Relaxed structures from a DFT study of Hf(NEt2)4 adsorbed on TiN(111), with a full layer of O in the places of the next N

They can include metastable forms and reference structures, such as a clean host or a free molecule. Learned potentials proposed many of the starting structures, and made any amorphous part.

A slab (C16H40HfN61O38Ti76), relaxed in r2SCAN+rVV10 with the first 76 atoms held:
232
Lattice="13.0203 0 0 -6.5102 11.2759 0 0 0 33" pbc="T T F"
O 1.713 0.198 5
O 6.853 0.791 5
O 11.992 1.385 5
O 4.112 1.978 5
O 9.251 2.572 5
O 1.371 3.165 5
O 6.51 3.759 5
O -1.371 4.352 5
O 3.769 4.946 5
O 8.909 5.539 5
O 1.028 6.133 5
O 6.168 6.726 5
O -1.713 7.319 5
O 3.426 7.913 5
O -4.454 8.506 5
O 0.685 9.1 5
O 5.825 9.693 5
O -2.056 10.287 5
O 3.084 10.88 5
Ti 3.426 0.396 5.95
Ti 8.566 0.989 5.95
Ti 0.685 1.583 5.95
Ti 5.825 2.176 5.95
Ti 10.964 2.769 5.95
Ti 3.084 3.363 5.95
Ti 8.223 3.957 5.95
Ti 0.343 4.55 5.95
Ti 5.482 5.143 5.95
Ti -2.398 5.737 5.95
Ti 2.741 6.33 5.95
Ti 7.881 6.924 5.95
Ti 0 7.517 5.95
Ti 5.14 8.111 5.95
Ti -2.741 8.704 5.95
Ti 2.398 9.298 5.95
Ti -5.482 9.891 5.95
Ti -0.343 10.485 5.95
Ti 4.797 11.078 5.95
N 0 0 7.17
N 5.14 0.594 7.17
N 10.279 1.187 7.17
N 2.398 1.78 7.17
N 7.538 2.374 7.17
N -0.343 2.967 7.17
N 4.797 3.561 7.17
N 9.937 4.154 7.17
N 2.056 4.748 7.17
N 7.195 5.341 7.17
N -0.685 5.935 7.17
N 4.454 6.528 7.17
N -3.426 7.122 7.17
N 1.713 7.715 7.17
N 6.853 8.309 7.17
N -1.028 8.902 7.17
N 4.112 9.495 7.17
N -3.769 10.089 7.17
N 1.371 10.682 7.17
Ti 1.713 0.198 8.389
Ti 6.853 0.791 8.389
Ti 11.992 1.385 8.389
Ti 4.112 1.978 8.389
Ti 9.251 2.572 8.389
Ti 1.371 3.165 8.389
Ti 6.51 3.759 8.389
Ti -1.371 4.352 8.389
Ti 3.769 4.946 8.389
Ti 8.909 5.539 8.389
Ti 1.028 6.133 8.389
Ti 6.168 6.726 8.389
Ti -1.713 7.319 8.389
Ti 3.426 7.913 8.389
Ti -4.454 8.506 8.389
Ti 0.685 9.1 8.389
Ti 5.825 9.693 8.389
Ti -2.056 10.287 8.389
Ti 3.084 10.88 8.389
N 3.416 0.399 9.61
N 8.55 0.986 9.597
N 0.686 1.582 9.609
N 5.823 2.177 9.607
N 10.972 2.769 9.611
N 3.079 3.355 9.613
N 8.228 3.955 9.61
N 0.344 4.54 9.61
N 5.478 5.139 9.611
N -2.398 5.734 9.607
N 2.749 6.346 9.598
N 7.879 6.927 9.612
N -0.001 7.51 9.61
N 5.142 8.111 9.607
N -2.729 8.69 9.597
N 2.406 9.299 9.612
N -5.487 9.899 9.612
N -0.347 10.491 9.611
N 4.806 11.084 9.61
Ti 5.108 0.602 10.819
Ti 10.238 1.182 10.783
Ti 7.532 2.372 10.815
Ti 4.782 3.548 10.832
Ti 9.949 4.151 10.829
Ti 2.073 4.784 10.783
Ti 7.194 5.337 10.796
Ti -0.678 5.908 10.819
Ti 4.46 6.537 10.817
Ti -3.42 7.114 10.817
Ti 1.71 7.72 10.816
Ti 6.851 8.326 10.831
Ti -1.017 8.901 10.81
Ti 4.137 9.514 10.821
Ti -3.746 10.052 10.781
Ti 1.369 10.677 10.815
Ti 0.014 0.041 10.875
Ti 2.358 1.775 10.878
Ti -0.316 2.932 10.872
N 1.746 0.153 12.015
N 11.94 1.377 12.012
N 1.394 3.212 12.017
N -2.058 10.277 12.048
N 6.848 0.789 12.055
N 4.114 1.976 12.054
N 9.246 2.56 12.053
N 6.51 3.761 12.059
N -1.373 4.356 12.052
N 3.763 4.951 12.056
N 8.91 5.535 12.06
N 1.04 6.133 12.054
N 6.168 6.724 12.059
N -1.709 7.312 12.058
N 3.431 7.918 12.062
N -4.445 8.508 12.05
N 0.687 9.098 12.061
N 5.825 9.689 12.056
N 3.078 10.887 12.056
Ti 3.394 0.396 13.218
Ti 10.988 2.738 13.204
Ti 3.048 3.349 13.219
Ti 0.365 4.52 13.205
Ti -5.466 9.922 13.213
Ti 4.818 11.11 13.21
Ti 8.608 0.997 13.334
Ti 5.801 2.168 13.311
Ti 8.231 3.956 13.297
Ti 5.484 5.132 13.304
Ti -2.378 5.712 13.338
Ti 2.732 6.29 13.328
Ti 7.879 6.921 13.284
Ti -0.004 7.511 13.298
Ti 5.151 8.137 13.336
Ti -2.765 8.73 13.31
Ti 2.412 9.29 13.3
Ti -0.336 10.487 13.292
O 5.146 0.582 14.215
O 7.532 2.364 14.23
O 4.801 3.563 14.226
O 9.938 4.154 14.228
O 7.194 5.34 14.234
O -0.685 5.935 14.229
O 4.455 6.532 14.231
O -3.418 7.121 14.232
O 1.716 7.711 14.231
O 6.852 8.301 14.221
O -1.03 8.901 14.228
O 4.113 9.494 14.232
O -3.767 10.096 14.242
O 1.371 10.687 14.232
O 10.288 1.187 14.251
O -0.36 2.978 14.344
O 2.051 4.739 14.253
O 2.426 1.77 14.407
O 6.512 11.26 14.382
Ti 0.677 1.59 14.887
H -4.423 8.502 16.185
H 4.562 2.372 16.291
H 1.586 3.48 16.312
H -0.91 4.15 16.328
H 4.195 0.679 16.434
H -2.258 9.491 16.398
H 7.343 9.666 16.428
H 6.589 0.901 16.526
H 5.392 10.737 16.474
H 11.426 1.929 16.678
N 0.518 1.735 16.91
C 4.586 1.537 17
C -4.921 9.084 16.965
C 0.892 3.194 17.114
C -0.241 4.207 17.183
H 0.207 5.202 17.175
C 6.029 1.249 17.396
C 12.136 1.44 17.355
H 6.698 7.505 17.377
C 5.31 11.237 17.438
H -2.838 7.358 17.534
C -2.553 9.514 17.457
H 5.17 4.144 17.579
N -3.934 9.99 17.572
H 3.454 4.511 17.674
H 6.525 2.147 17.769
H 4.281 11.116 17.78
C 7.386 8.147 17.933
H 1.493 3.281 18.028
H -1.225 7.908 17.971
H -1.903 10.241 17.95
Hf 2.082 0.59 18.094
N 3.682 1.795 18.126
H -0.825 4.109 18.099
C -2.289 8.14 18.061
H 6.086 0.484 18.174
H 5.951 10.729 18.167
H -1.025 1.895 18.34
C 4.323 4.21 18.263
H 8.089 7.512 18.473
H 6.805 8.704 18.672
C 4.081 2.891 18.995
H 4.539 5.002 18.983
H -2.563 8.11 19.119
H 4.988 2.622 19.554
H 3.296 3.028 19.748
H 0.869 2.489 19.848
N 1.365 0.468 19.976
H -4.749 9.738 20.273
H 11.797 1.167 20.48
C 0.88 1.693 20.606
C -5.101 10.585 20.864
C -0.518 1.579 21.206
H 6.907 10.326 21.208
H 1.577 2.043 21.381
H -0.877 2.561 21.519
H -3.18 11.042 21.746
H -0.524 0.93 22.082
C -4.187 10.769 22.07
H -4.125 9.84 22.64
H 1.962 0.27 22.746

A slab (C16H40HfN61O38Ti76), relaxed in r2SCAN+rVV10 with the first 76 atoms held:
232
Lattice="13.0203 0 0 -6.5102 11.2759 0 0 0 33" pbc="T T F"
O 1.713 0.198 5
O 6.853 0.791 5
O 11.992 1.385 5
O 4.112 1.978 5
O 9.251 2.572 5
O 1.371 3.165 5
O 6.51 3.759 5
O -1.371 4.352 5
O 3.769 4.946 5
O 8.909 5.539 5
O 1.028 6.133 5
O 6.168 6.726 5
O -1.713 7.319 5
O 3.426 7.913 5
O -4.454 8.506 5
O 0.685 9.1 5
O 5.825 9.693 5
O -2.056 10.287 5
O 3.084 10.88 5
Ti 3.426 0.396 5.95
Ti 8.566 0.989 5.95
Ti 0.685 1.583 5.95
Ti 5.825 2.176 5.95
Ti 10.964 2.769 5.95
Ti 3.084 3.363 5.95
Ti 8.223 3.957 5.95
Ti 0.343 4.55 5.95
Ti 5.482 5.143 5.95
Ti -2.398 5.737 5.95
Ti 2.741 6.33 5.95
Ti 7.881 6.924 5.95
Ti 0 7.517 5.95
Ti 5.14 8.111 5.95
Ti -2.741 8.704 5.95
Ti 2.398 9.298 5.95
Ti -5.482 9.891 5.95
Ti -0.343 10.485 5.95
Ti 4.797 11.078 5.95
N 0 0 7.17
N 5.14 0.594 7.17
N 10.279 1.187 7.17
N 2.398 1.78 7.17
N 7.538 2.374 7.17
N -0.343 2.967 7.17
N 4.797 3.561 7.17
N 9.937 4.154 7.17
N 2.056 4.748 7.17
N 7.195 5.341 7.17
N -0.685 5.935 7.17
N 4.454 6.528 7.17
N -3.426 7.122 7.17
N 1.713 7.715 7.17
N 6.853 8.309 7.17
N -1.028 8.902 7.17
N 4.112 9.495 7.17
N -3.769 10.089 7.17
N 1.371 10.682 7.17
Ti 1.713 0.198 8.389
Ti 6.853 0.791 8.389
Ti 11.992 1.385 8.389
Ti 4.112 1.978 8.389
Ti 9.251 2.572 8.389
Ti 1.371 3.165 8.389
Ti 6.51 3.759 8.389
Ti -1.371 4.352 8.389
Ti 3.769 4.946 8.389
Ti 8.909 5.539 8.389
Ti 1.028 6.133 8.389
Ti 6.168 6.726 8.389
Ti -1.713 7.319 8.389
Ti 3.426 7.913 8.389
Ti -4.454 8.506 8.389
Ti 0.685 9.1 8.389
Ti 5.825 9.693 8.389
Ti -2.056 10.287 8.389
Ti 3.084 10.88 8.389
N 3.418 0.399 9.61
N 8.55 0.985 9.598
N 0.685 1.581 9.608
N 5.823 2.176 9.606
N 10.974 2.769 9.611
N 3.08 3.355 9.612
N 8.228 3.955 9.611
N 0.344 4.539 9.609
N 5.478 5.139 9.61
N -2.398 5.734 9.607
N 2.748 6.347 9.598
N 7.878 6.929 9.611
N -0.001 7.511 9.611
N 5.141 8.112 9.607
N -2.729 8.69 9.597
N 2.407 9.299 9.612
N -5.487 9.898 9.613
N -0.347 10.491 9.612
N 4.806 11.084 9.611
Ti 5.111 0.605 10.823
Ti 10.238 1.186 10.785
Ti 7.529 2.371 10.814
Ti 4.785 3.548 10.833
Ti 9.951 4.147 10.828
Ti 2.072 4.786 10.783
Ti 7.195 5.342 10.792
Ti -0.676 5.905 10.817
Ti 4.46 6.536 10.817
Ti -3.421 7.114 10.815
Ti 1.709 7.723 10.815
Ti 6.848 8.326 10.832
Ti -1.02 8.903 10.813
Ti 4.137 9.515 10.825
Ti -3.744 10.053 10.78
Ti 1.368 10.672 10.816
Ti 0.016 0.04 10.876
Ti 2.357 1.773 10.871
Ti -0.313 2.932 10.877
N 1.747 0.152 12.01
N 11.943 1.381 12.019
N 1.391 3.213 12.015
N 6.844 0.792 12.06
N 4.118 1.975 12.055
N 9.252 2.561 12.051
N 6.507 3.759 12.059
N -1.37 4.353 12.052
N 3.765 4.953 12.051
N 8.906 5.54 12.052
N 1.037 6.13 12.052
N 6.169 6.726 12.062
N -1.712 7.314 12.054
N 3.431 7.919 12.062
N -4.443 8.509 12.053
N 0.687 9.101 12.063
N 5.824 9.689 12.058
N -2.059 10.275 12.054
N 3.079 10.886 12.055
Ti 3.392 0.394 13.211
Ti 10.997 2.74 13.218
Ti 3.047 3.351 13.201
Ti 0.361 4.517 13.218
Ti -5.473 9.925 13.208
Ti 4.82 11.111 13.214
Ti 8.608 0.996 13.317
Ti 5.797 2.166 13.347
Ti 8.228 3.956 13.277
Ti 5.482 5.136 13.3
Ti -2.375 5.717 13.322
Ti 2.735 6.295 13.316
Ti 7.875 6.923 13.295
Ti -0.001 7.513 13.283
Ti 5.153 8.14 13.341
Ti -2.764 8.732 13.334
Ti 2.409 9.292 13.307
Ti -0.338 10.488 13.299
O 5.14 0.591 14.231
O 10.287 1.189 14.244
O 7.535 2.368 14.232
O 4.799 3.56 14.229
O 9.931 4.165 14.203
O 2.059 4.736 14.241
O 7.197 5.339 14.232
O -0.692 5.934 14.216
O 4.454 6.533 14.23
O -3.418 7.118 14.228
O 1.716 7.708 14.234
O 6.857 8.305 14.228
O -1.033 8.896 14.231
O 4.109 9.495 14.235
O -3.771 10.093 14.244
O 1.373 10.686 14.232
O 2.398 1.78 14.361
O -0.357 2.992 14.428
O 6.508 11.268 14.379
Ti 0.689 1.58 14.921
H 9.536 2.517 16.088
H 1.139 5.444 16.17
H -4.981 10.186 16.244
H 2.601 3.563 16.306
H 10.417 3.933 16.544
H 0.041 6.753 16.494
H 3.592 11.175 16.535
H 8.563 0.688 16.846
H 2.942 1.082 16.843
H 12.366 0.073 16.981
N 0.858 1.541 16.974
C 9.842 3.098 16.959
H 8.065 4.305 16.98
C 0.645 5.979 16.981
H 2.3 7.326 17.206
C 9.413 0.201 17.326
C 2.705 3.168 17.319
H -2.102 6.008 17.286
C -5.306 10.298 17.278
C 2.274 1.722 17.426
C 0.306 0.234 17.473
H 7.153 9.401 17.543
H 3.755 3.273 17.598
C 8.601 3.637 17.659
N -0.253 5.058 17.68
N 10.738 2.287 17.791
C 1.722 6.645 17.836
H 2.53 10.576 17.817
H 7.917 2.832 17.936
H -4.419 10.34 17.911
Hf -0.437 3.076 18.021
H 2.135 3.809 18.002
C -1.497 5.672 18.144
H 2.418 5.913 18.252
C 10.092 1.103 18.353
H 0.103 0.341 18.549
H 2.332 1.398 18.472
H 8.852 4.194 18.565
H -2.1 4.896 18.648
H -0.876 7.692 18.629
H 1.304 7.217 18.665
H 10.848 0.515 18.882
H 9.357 1.401 19.114
C -1.336 6.834 19.119
H -2.317 7.147 19.484
N 0.181 2.874 19.943
H 1.187 4.688 19.928
H -0.72 6.551 19.975
H 12.127 1.114 20.235
H 1.542 0.541 20.573
C 0.991 3.881 20.636
C -0.232 1.771 20.806
H 1.97 3.461 20.907
C 0.918 0.945 21.373
H -0.851 2.145 21.633
H -0.674 4.821 21.653
C 0.335 4.47 21.881
H 0.53 0.11 21.958
H 1.558 1.539 22.028
H 0.919 5.318 22.243
H 0.266 3.748 22.696

A slab (C16H40HfN61O38Ti76), relaxed in r2SCAN+rVV10 with the first 76 atoms held:
232
Lattice="13.0203 0 0 -6.5102 11.2759 0 0 0 33" pbc="T T F"
O 1.713 0.198 5
O 6.853 0.791 5
O 11.992 1.385 5
O 4.112 1.978 5
O 9.251 2.572 5
O 1.371 3.165 5
O 6.51 3.759 5
O -1.371 4.352 5
O 3.769 4.946 5
O 8.909 5.539 5
O 1.028 6.133 5
O 6.168 6.726 5
O -1.713 7.319 5
O 3.426 7.913 5
O -4.454 8.506 5
O 0.685 9.1 5
O 5.825 9.693 5
O -2.056 10.287 5
O 3.084 10.88 5
Ti 3.426 0.396 5.95
Ti 8.566 0.989 5.95
Ti 0.685 1.583 5.95
Ti 5.825 2.176 5.95
Ti 10.964 2.769 5.95
Ti 3.084 3.363 5.95
Ti 8.223 3.957 5.95
Ti 0.343 4.55 5.95
Ti 5.482 5.143 5.95
Ti -2.398 5.737 5.95
Ti 2.741 6.33 5.95
Ti 7.881 6.924 5.95
Ti 0 7.517 5.95
Ti 5.14 8.111 5.95
Ti -2.741 8.704 5.95
Ti 2.398 9.298 5.95
Ti -5.482 9.891 5.95
Ti -0.343 10.485 5.95
Ti 4.797 11.078 5.95
N 0 0 7.17
N 5.14 0.594 7.17
N 10.279 1.187 7.17
N 2.398 1.78 7.17
N 7.538 2.374 7.17
N -0.343 2.967 7.17
N 4.797 3.561 7.17
N 9.937 4.154 7.17
N 2.056 4.748 7.17
N 7.195 5.341 7.17
N -0.685 5.935 7.17
N 4.454 6.528 7.17
N -3.426 7.122 7.17
N 1.713 7.715 7.17
N 6.853 8.309 7.17
N -1.028 8.902 7.17
N 4.112 9.495 7.17
N -3.769 10.089 7.17
N 1.371 10.682 7.17
Ti 1.713 0.198 8.389
Ti 6.853 0.791 8.389
Ti 11.992 1.385 8.389
Ti 4.112 1.978 8.389
Ti 9.251 2.572 8.389
Ti 1.371 3.165 8.389
Ti 6.51 3.759 8.389
Ti -1.371 4.352 8.389
Ti 3.769 4.946 8.389
Ti 8.909 5.539 8.389
Ti 1.028 6.133 8.389
Ti 6.168 6.726 8.389
Ti -1.713 7.319 8.389
Ti 3.426 7.913 8.389
Ti -4.454 8.506 8.389
Ti 0.685 9.1 8.389
Ti 5.825 9.693 8.389
Ti -2.056 10.287 8.389
Ti 3.084 10.88 8.389
N 3.426 0.395 9.608
N 8.566 0.989 9.607
N 0.685 1.581 9.607
N 5.826 2.174 9.606
N 10.964 2.768 9.607
N 3.084 3.362 9.606
N 8.224 3.956 9.607
N 0.343 4.55 9.607
N 5.482 5.143 9.606
N -2.399 5.736 9.607
N 2.741 6.33 9.605
N 7.882 6.923 9.607
N 0 7.517 9.607
N 5.14 8.111 9.606
N -2.741 8.704 9.608
N 2.399 9.297 9.607
N -5.482 9.89 9.607
N -0.343 10.484 9.607
N 4.798 11.078 9.607
Ti 5.14 0.592 10.815
Ti 10.279 1.185 10.816
Ti 2.398 1.779 10.816
Ti 7.538 2.373 10.815
Ti -0.342 2.966 10.813
Ti 4.799 3.558 10.811
Ti 9.939 4.152 10.815
Ti 2.057 4.746 10.813
Ti 7.196 5.34 10.813
Ti -0.688 5.933 10.813
Ti 4.454 6.529 10.813
Ti -3.426 7.121 10.816
Ti 1.714 7.713 10.815
Ti 6.855 8.306 10.814
Ti -1.027 8.9 10.816
Ti 4.113 9.496 10.813
Ti -3.769 10.088 10.815
Ti 1.37 10.682 10.814
Ti -6.509 11.274 10.815
N 1.715 0.195 12.058
N 6.854 0.788 12.057
N 11.993 1.383 12.057
N 4.112 1.975 12.055
N 9.252 2.569 12.057
N 1.371 3.161 12.054
N 6.512 3.756 12.053
N -1.372 4.349 12.056
N 3.767 4.945 12.052
N 8.91 5.537 12.056
N 1.029 6.131 12.053
N 6.17 6.725 12.052
N -1.713 7.316 12.057
N 3.427 7.91 12.053
N -4.454 8.505 12.058
N 0.684 9.099 12.055
N 5.827 9.693 12.055
N -2.056 10.285 12.058
N 3.085 10.88 12.056
Ti 3.43 0.391 13.301
Ti 8.568 0.984 13.3
Ti 0.689 1.579 13.297
Ti 5.827 2.173 13.289
Ti 10.969 2.767 13.299
Ti 3.088 3.359 13.29
Ti 8.227 3.951 13.293
Ti 0.346 4.545 13.281
Ti 5.484 5.139 13.278
Ti -2.394 5.733 13.299
Ti 2.746 6.327 13.303
Ti 7.884 6.921 13.298
Ti 0.002 7.511 13.293
Ti 5.142 8.108 13.283
Ti -2.738 8.699 13.297
Ti 2.403 9.295 13.282
Ti -5.479 9.886 13.298
Ti -0.338 10.481 13.3
Ti 4.801 11.074 13.301
O 5.141 0.591 14.229
O 10.281 1.184 14.23
O 2.4 1.781 14.232
O 7.536 2.373 14.231
O -0.341 2.965 14.229
O 4.795 3.562 14.218
O 9.937 4.151 14.231
O 2.057 4.747 14.226
O 7.195 5.339 14.226
O -0.684 5.928 14.229
O 4.455 6.525 14.229
O -3.427 7.117 14.231
O 1.714 7.708 14.22
O 6.852 8.302 14.232
O -1.026 8.899 14.229
O 4.116 9.496 14.223
O -3.768 10.087 14.231
O 1.371 10.677 14.233
O 6.51 11.274 14.23
H 6.38 3.934 16.147
H 6.058 6.469 16.237
H 4.018 8.009 16.402
H 2.451 8.772 16.384
H 4.218 2.714 16.623
H -0.496 4.024 16.616
H 0.271 6.633 16.582
H 0.365 8.395 16.605
H 1.805 4.76 16.731
H 1.801 3.006 16.785
H 5.65 1.707 16.856
C 3.216 8.364 17.054
C 5.113 2.579 17.233
C 6.003 3.805 17.169
H 8.128 5.561 17.22
C 0.245 7.51 17.23
C 6.071 6.245 17.313
H 4.112 10.313 17.327
C 1.529 3.904 17.366
C 0.015 3.921 17.575
N 5.329 5.016 17.589
H 7.942 7.255 17.668
H -0.743 7.567 17.694
H 6.895 3.634 17.791
C 7.517 6.257 17.798
H 5.538 7.082 17.798
N 2.68 7.231 17.792
C 3.749 9.486 17.943
H -0.332 2.994 18.034
H -0.28 4.754 18.215
H 4.798 2.368 18.257
C 1.329 7.428 18.304
Hf 3.609 5.553 18.525
N 2.317 3.961 18.595
H 4.574 9.129 18.565
H 2.975 9.876 18.607
H 2.33 1.891 18.839
H 7.582 5.983 18.853
H 1.28 8.333 18.931
H 1.091 6.589 18.977
C 2.145 2.8 19.437
H 1.102 2.722 19.779
H 4.109 2.846 20.353
H 5.81 4.732 20.379
N 4.222 6.057 20.412
C 3.057 2.813 20.648
H 2.753 7.517 20.564
H 6.713 7.094 20.714
C 5.359 5.441 21.08
H 2.905 1.915 21.25
C 3.553 7.098 21.182
H 2.862 3.687 21.272
H 4.24 7.934 21.377
C 6.427 6.434 21.536
H 5.033 4.847 21.947
H 7.317 5.901 21.876
H 2.255 5.801 22.335
H 6.078 7.055 22.362
C 2.959 6.618 22.503
H 2.428 7.433 22.998
H 3.731 6.263 23.188

The free adsorbate (C16H40HfN4), relaxed in r2SCAN+rVV10:
61
C16H40HfN4
Hf -0.037 0.109 -0.058
C 0.472 -1.589 3.804
C -0.557 -1.449 2.687
N -0.417 -0.235 1.905
C -0.643 1.017 2.618
C -2.039 1.174 3.214
H 1.484 -1.529 3.399
H 0.362 -0.805 4.556
H 0.359 -2.549 4.312
H -0.459 -2.292 1.997
H -1.567 -1.526 3.117
H 0.11 1.169 3.406
H -0.479 1.844 1.906
H -2.802 1.049 2.443
H -2.225 0.44 3.999
H -2.155 2.166 3.656
C 2.36 3.504 0.674
C 2.39 1.982 0.798
N 1.614 1.293 -0.216
C 2.073 1.462 -1.588
C 3.511 1.02 -1.845
H 1.33 3.868 0.69
H 2.821 3.842 -0.255
H 2.904 3.968 1.5
H 3.436 1.642 0.794
H 1.99 1.695 1.775
H 1.954 2.504 -1.926
H 1.408 0.873 -2.24
H 3.665 -0.007 -1.509
H 4.225 1.659 -1.324
H 3.739 1.073 -2.911
C 1.744 -3.592 -0.116
C 1.658 -2.192 -0.72
N 0.319 -1.678 -0.985
C -0.412 -2.362 -2.04
C -1.251 -3.557 -1.584
H 1.102 -3.677 0.763
H 1.446 -4.358 -0.832
H 2.772 -3.807 0.186
H 2.26 -2.171 -1.645
H 2.155 -1.494 -0.029
H 0.29 -2.688 -2.825
H -1.083 -1.637 -2.514
H -1.925 -3.26 -0.778
H -1.855 -3.936 -2.413
H -0.637 -4.376 -1.214
C -3.307 -0.56 -0.214
C -3.027 0.841 -0.728
N -1.61 1.087 -0.948
C -1.391 2.295 -1.74
C -1.584 2.087 -3.241
H -3.025 -1.305 -0.96
H -4.368 -0.688 0.008
H -2.749 -0.766 0.705
H -3.584 0.983 -1.665
H -3.438 1.584 -0.022
H -0.375 2.661 -1.563
H -2.063 3.095 -1.39
H -1.435 3.022 -3.786
H -2.586 1.723 -3.471
H -0.868 1.353 -3.615
